Relaxed structures from a DFT study of HNMe2 adsorbed on amorphous HfO2 with 6.7 OH per nm²

They can include metastable forms and reference structures, such as a clean host or a free molecule. Learned potentials proposed many of the starting structures, and made any amorphous part.

A slab (C2H21Hf28NO63), relaxed in r2SCAN+rVV10 with the first 49 atoms held:
115
Lattice="11.0452 0 0 -0.3012 10.8186 0 0 0 34" pbc="T T F"
H 3.936 6.808 5
O 4.146 7.473 5.655
H 0.503 1.544 6.021
H 2.618 3.776 6.006
O 1.034 0.885 6.479
O 1.971 3.436 6.627
H 6.892 8.544 6.691
O 1.544 9.102 6.869
O 9.528 8.735 7.066
Hf 3.057 7.979 7.209
H 4.377 10.627 7.22
O 2.018 6.307 7.3
O 4.565 9.685 7.311
O 6.901 8.257 7.61
Hf -0.088 9.996 7.559
O 10.165 4.413 7.75
Hf 2.333 1.742 7.914
O 4.261 1.958 7.916
Hf 1.026 4.792 7.981
H 6.879 6.044 7.958
O 9.872 0.572 8.287
O 6.962 5.309 8.578
O 7.571 2.533 8.751
Hf 8.725 8.243 8.782
O 1.72 0.124 8.932
Hf 5.617 9.168 9.042
O 1.548 3.061 9.13
Hf 8.717 4.309 9.109
O 3.958 7.954 9.117
Hf 5.618 2.347 9.356
O 9.403 6.454 9.389
O 10.53 9.066 9.431
O 5.564 0.263 9.567
Hf 8.797 1.012 9.78
O 7.66 9.826 9.836
O 0.983 5.385 9.872
O 5.046 4.194 9.951
O 6.887 7.56 9.973
O 9.74 2.813 10.215
Hf 6.206 5.764 10.69
O 1.466 8.172 10.661
Hf 0.733 10.249 10.7
Hf -0.152 6.857 10.828
Hf 0.517 3.438 10.92
O 7.726 4.499 10.956
O 4.279 2.079 11.061
O 6.846 1.814 11.203
Hf 3.387 7.977 11.179
O 5.192 9.052 11.168
O 9.966 0.161 11.248
O 0.989 1.479 11.34
O 4.177 6.113 11.334
O 2.791 10.161 11.54
Hf 5.182 0.299 11.636
O 10.292 5.041 11.589
Hf 4.032 3.993 11.776
O 9.4 8.092 11.797
Hf 7.371 8.723 11.765
O 2.087 3.891 12.156
O 6.735 6.897 12.477
O 6.676 10.467 12.545
Hf 7.483 3.118 12.61
O 5.785 4.255 12.607
O 0.448 9.897 12.721
O 0.391 6.866 12.92
Hf 10.777 1.058 12.971
O 8.852 1.71 13.247
O -0.08 3.155 13.203
O 3.012 8.111 13.25
O 4.38 0.186 13.499
Hf 10.227 5.151 13.571
Hf 10.15 8.584 13.743
Hf 2.235 10.075 13.741
O 8.288 4.687 13.809
H 5.818 4.847 13.922
O 7.949 8.763 13.866
O 3.201 5.225 14.012
O 1.548 1.234 14.077
O 6.56 1.9 14.139
Hf 1.853 3.317 14.139
Hf 7.944 0.15 14.248
O 3.898 2.882 14.228
Hf 7.42 6.692 14.377
Hf 1.919 6.805 14.38
O 9.662 10.506 14.373
O 9.459 6.827 14.625
O 0.742 5.032 14.821
O 5.898 5.28 14.851
O 0.981 8.615 14.866
Hf 4.897 1.322 15.049
H 9.118 3.108 15.626
O 6.053 10.585 15.611
O 3.073 10.678 15.692
Hf 4.181 4.671 15.768
H 5.909 9.642 15.808
H 10.464 1.97 15.905
O 6.61 7.63 15.957
O 2.357 3.559 16.235
O 2.95 6.439 16.177
N 8.562 1.218 16.337
C 9.509 2.337 16.29
H 2.448 10.725 16.42
H 6.032 7.111 16.536
O 5.024 2.765 16.625
H 1.687 4.15 16.601
H 7.666 1.576 16.657
H 9.668 10.612 16.934
H 3.155 6.885 17.002
C 9.012 0.182 17.282
H 9.684 2.762 17.286
H 7.986 10.186 17.306
O 4.885 5.484 17.494
H 4.8 2.7 17.556
H 5.646 5.089 17.925
H 9.135 0.584 18.294

A slab (C2H21Hf28NO63), relaxed in r2SCAN+rVV10 with the first 49 atoms held:
115
Lattice="11.0452 0 0 -0.3012 10.8186 0 0 0 34" pbc="T T F"
H 3.936 6.808 5
O 4.146 7.473 5.655
H 0.503 1.544 6.021
H 2.618 3.776 6.006
O 1.034 0.885 6.479
O 1.971 3.436 6.627
H 6.892 8.544 6.691
O 1.544 9.102 6.869
O 9.528 8.735 7.066
Hf 3.057 7.979 7.209
H 4.377 10.627 7.22
O 2.018 6.307 7.3
O 4.565 9.685 7.311
O 6.901 8.257 7.61
Hf -0.088 9.996 7.559
O 10.165 4.413 7.75
Hf 2.333 1.742 7.914
O 4.261 1.958 7.916
Hf 1.026 4.792 7.981
H 6.879 6.044 7.958
O 9.872 0.572 8.287
O 6.962 5.309 8.578
O 7.571 2.533 8.751
Hf 8.725 8.243 8.782
O 1.72 0.124 8.932
Hf 5.617 9.168 9.042
O 1.548 3.061 9.13
Hf 8.717 4.309 9.109
O 3.958 7.954 9.117
Hf 5.618 2.347 9.356
O 9.403 6.454 9.389
O 10.53 9.066 9.431
O 5.564 0.263 9.567
Hf 8.797 1.012 9.78
O 7.66 9.826 9.836
O 0.983 5.385 9.872
O 5.046 4.194 9.951
O 6.887 7.56 9.973
O 9.74 2.813 10.215
Hf 6.206 5.764 10.69
O 1.466 8.172 10.661
Hf 0.733 10.249 10.7
Hf -0.152 6.857 10.828
Hf 0.517 3.438 10.92
O 7.726 4.499 10.956
O 4.279 2.079 11.061
O 6.846 1.814 11.203
Hf 3.387 7.977 11.179
O 5.192 9.052 11.168
O 9.966 0.166 11.261
O 0.986 1.482 11.34
O 4.171 6.114 11.331
Hf 5.166 0.3 11.634
O 10.296 5.039 11.592
O 2.798 10.176 11.553
Hf 4.019 4 11.746
O 9.411 8.1 11.781
Hf 7.382 8.674 11.759
O 2.086 3.876 12.166
O 6.771 6.856 12.482
O 6.692 10.45 12.49
Hf 7.472 3.141 12.614
O 5.75 4.243 12.608
O 0.457 9.909 12.73
O 0.394 6.873 12.909
Hf 10.789 1.07 12.989
O 8.858 1.735 13.248
O -0.075 3.161 13.235
O 3.014 8.107 13.242
O 4.429 0.166 13.528
Hf 10.197 5.162 13.575
Hf 10.152 8.608 13.737
O 8.266 4.698 13.791
O 7.973 8.778 13.845
Hf 2.253 10.092 13.755
H 5.726 4.926 13.895
O 3.167 5.184 14.047
Hf 7.916 0.141 14.133
O 1.572 1.228 14.073
O 6.567 1.884 14.101
Hf 1.846 3.333 14.166
O 3.885 2.852 14.349
Hf 1.912 6.804 14.357
O 9.637 10.538 14.4
Hf 7.386 6.729 14.466
O 9.458 6.862 14.595
O 0.713 5.062 14.838
O 5.805 5.34 14.828
O 0.992 8.613 14.872
Hf 4.948 1.305 15.102
O 6.156 7.963 15.563
O 3.117 10.662 15.711
O 6.233 10.671 15.674
Hf 4.168 4.613 15.804
H 5.305 7.583 15.806
H 6.091 9.688 15.778
H 7.85 3.841 16.195
O 3.028 6.504 16.158
O 2.303 3.598 16.268
H 2.496 10.749 16.439
H 9.434 4.596 16.467
O 5.053 2.77 16.615
H 1.622 4.187 16.613
N 7.787 5.883 16.676
C 8.397 4.555 16.809
H 6.823 5.79 17.015
H 2.937 6.968 16.993
H 9.508 6.972 17.167
H 7.976 7.827 17.442
H 5.429 2.939 17.482
C 8.482 6.864 17.521
O 4.984 5.198 17.585
H 8.397 4.225 17.856
H 4.777 5.998 18.068
H 8.496 6.55 18.571

A slab (C2H21Hf28NO63), relaxed in r2SCAN+rVV10 with the first 49 atoms held:
115
Lattice="11.0452 0 0 -0.3012 10.8186 0 0 0 34" pbc="T T F"
H 3.936 6.808 5
O 4.146 7.473 5.655
H 0.503 1.544 6.021
H 2.618 3.776 6.006
O 1.034 0.885 6.479
O 1.971 3.436 6.627
H 6.892 8.544 6.691
O 1.544 9.102 6.869
O 9.528 8.735 7.066
Hf 3.057 7.979 7.209
H 4.377 10.627 7.22
O 2.018 6.307 7.3
O 4.565 9.685 7.311
O 6.901 8.257 7.61
Hf -0.088 9.996 7.559
O 10.165 4.413 7.75
Hf 2.333 1.742 7.914
O 4.261 1.958 7.916
Hf 1.026 4.792 7.981
H 6.879 6.044 7.958
O 9.872 0.572 8.287
O 6.962 5.309 8.578
O 7.571 2.533 8.751
Hf 8.725 8.243 8.782
O 1.72 0.124 8.932
Hf 5.617 9.168 9.042
O 1.548 3.061 9.13
Hf 8.717 4.309 9.109
O 3.958 7.954 9.117
Hf 5.618 2.347 9.356
O 9.403 6.454 9.389
O 10.53 9.066 9.431
O 5.564 0.263 9.567
Hf 8.797 1.012 9.78
O 7.66 9.826 9.836
O 0.983 5.385 9.872
O 5.046 4.194 9.951
O 6.887 7.56 9.973
O 9.74 2.813 10.215
Hf 6.206 5.764 10.69
O 1.466 8.172 10.661
Hf 0.733 10.249 10.7
Hf -0.152 6.857 10.828
Hf 0.517 3.438 10.92
O 7.726 4.499 10.956
O 4.279 2.079 11.061
O 6.846 1.814 11.203
Hf 3.387 7.977 11.179
O 5.192 9.052 11.168
O 9.967 0.161 11.246
O 0.99 1.481 11.341
O 4.175 6.113 11.334
O 2.793 10.163 11.541
Hf 5.18 0.299 11.639
O 10.294 5.038 11.59
Hf 4.03 3.993 11.778
O 9.397 8.091 11.794
Hf 7.368 8.723 11.768
O 2.083 3.892 12.159
O 6.73 6.897 12.478
O 6.676 10.469 12.548
Hf 7.48 3.118 12.608
O 5.783 4.254 12.607
O 0.45 9.896 12.719
O 0.388 6.867 12.918
Hf 10.778 1.056 12.966
O -0.084 3.152 13.218
O 3.011 8.112 13.249
O 8.854 1.714 13.255
O 4.383 0.185 13.505
Hf 10.223 5.151 13.573
Hf 10.148 8.58 13.739
Hf 2.236 10.073 13.743
O 8.284 4.688 13.807
H 5.817 4.837 13.933
O 7.946 8.763 13.866
O 3.201 5.228 14.014
O 1.541 1.232 14.083
O 6.555 1.899 14.13
Hf 1.852 3.315 14.142
O 3.894 2.88 14.227
Hf 7.938 0.156 14.253
Hf 7.415 6.691 14.379
Hf 1.917 6.806 14.377
O 9.663 10.497 14.364
O 9.455 6.826 14.625
O 0.739 5.039 14.819
O 5.898 5.268 14.862
O 0.981 8.615 14.864
Hf 4.899 1.325 15.055
O 6.078 10.616 15.638
O 3.078 10.673 15.693
H 8.343 3.255 15.803
Hf 4.169 4.676 15.775
H 9.785 1.358 15.914
H 5.947 9.675 15.859
O 6.607 7.628 15.957
N 8.829 1.256 16.245
O 2.334 3.576 16.237
O 2.939 6.444 16.18
H 2.459 10.713 16.426
H 6.031 7.112 16.54
O 4.944 2.763 16.634
H 1.663 4.183 16.574
C 8.336 2.576 16.656
H 7.306 2.483 16.997
H 3.143 6.894 17.003
H 8.99 10.185 17.045
C 8.87 0.317 17.376
H 8.944 2.993 17.468
O 4.882 5.495 17.494
H 4.73 2.69 17.567
H 7.854 0.143 17.725
H 5.64 5.1 17.93
H 9.475 0.706 18.202

A slab (C2H21Hf28NO63), relaxed in r2SCAN+rVV10 with the first 49 atoms held:
115
Lattice="11.0452 0 0 -0.3012 10.8186 0 0 0 34" pbc="T T F"
H 3.936 6.808 5
O 4.146 7.473 5.655
H 0.503 1.544 6.021
H 2.618 3.776 6.006
O 1.034 0.885 6.479
O 1.971 3.436 6.627
H 6.892 8.544 6.691
O 1.544 9.102 6.869
O 9.528 8.735 7.066
Hf 3.057 7.979 7.209
H 4.377 10.627 7.22
O 2.018 6.307 7.3
O 4.565 9.685 7.311
O 6.901 8.257 7.61
Hf -0.088 9.996 7.559
O 10.165 4.413 7.75
Hf 2.333 1.742 7.914
O 4.261 1.958 7.916
Hf 1.026 4.792 7.981
H 6.879 6.044 7.958
O 9.872 0.572 8.287
O 6.962 5.309 8.578
O 7.571 2.533 8.751
Hf 8.725 8.243 8.782
O 1.72 0.124 8.932
Hf 5.617 9.168 9.042
O 1.548 3.061 9.13
Hf 8.717 4.309 9.109
O 3.958 7.954 9.117
Hf 5.618 2.347 9.356
O 9.403 6.454 9.389
O 10.53 9.066 9.431
O 5.564 0.263 9.567
Hf 8.797 1.012 9.78
O 7.66 9.826 9.836
O 0.983 5.385 9.872
O 5.046 4.194 9.951
O 6.887 7.56 9.973
O 9.74 2.813 10.215
Hf 6.206 5.764 10.69
O 1.466 8.172 10.661
Hf 0.733 10.249 10.7
Hf -0.152 6.857 10.828
Hf 0.517 3.438 10.92
O 7.726 4.499 10.956
O 4.279 2.079 11.061
O 6.846 1.814 11.203
Hf 3.387 7.977 11.179
O 5.192 9.052 11.168
O 9.965 0.169 11.259
O 0.991 1.486 11.344
O 4.181 6.119 11.342
O 2.794 10.184 11.547
Hf 5.146 0.295 11.634
O 10.29 5.043 11.599
Hf 7.388 8.702 11.741
Hf 4.041 3.975 11.811
O 9.413 8.1 11.793
O 2.081 3.946 12.148
O 6.754 6.892 12.468
O 6.696 10.468 12.479
Hf 7.498 3.136 12.579
O 5.811 4.286 12.601
O 0.454 9.913 12.731
O 0.394 6.873 12.924
Hf 10.788 1.066 12.989
O -0.065 3.159 13.211
O 3.012 8.122 13.246
O 8.864 1.736 13.261
O 4.452 0.12 13.53
Hf 10.239 5.159 13.585
O 8.302 4.682 13.842
Hf 10.162 8.61 13.753
O 7.944 8.776 13.835
Hf 2.257 10.096 13.764
H 5.825 4.887 13.909
O 3.889 2.837 14.029
O 3.223 5.241 14.046
Hf 7.902 0.144 14.136
O 1.556 1.235 14.077
O 6.574 1.902 14.081
Hf 1.871 3.328 14.121
Hf 7.431 6.727 14.379
Hf 1.926 6.815 14.377
O 9.622 10.53 14.394
O 9.47 6.849 14.621
O 0.759 5.03 14.829
O 5.907 5.331 14.835
O 0.994 8.638 14.864
Hf 4.898 1.413 15.033
H 7.8 3.62 15.66
O 6.2 10.746 15.675
O 3.099 10.772 15.703
Hf 4.215 4.763 15.817
O 6.64 7.675 15.951
H 6.073 9.826 15.972
O 2.478 3.507 16.189
O 2.922 6.5 16.193
H 2.78 0.063 16.429
H 9.722 2.457 16.435
O 5.174 2.944 16.471
H 8.281 1.406 16.582
H 6.058 7.185 16.553
H 6.144 3.108 16.71
N 7.842 3.46 16.667
H 1.794 3.991 16.668
C 8.741 2.338 16.919
H 9.362 4.947 16.939
H 7.682 5.522 17.048
H 3.093 6.975 17.01
C 8.348 4.688 17.278
O 4.923 5.657 17.485
H 8.903 2.234 17.993
H 5.523 5.164 18.049
H 8.374 4.573 18.364
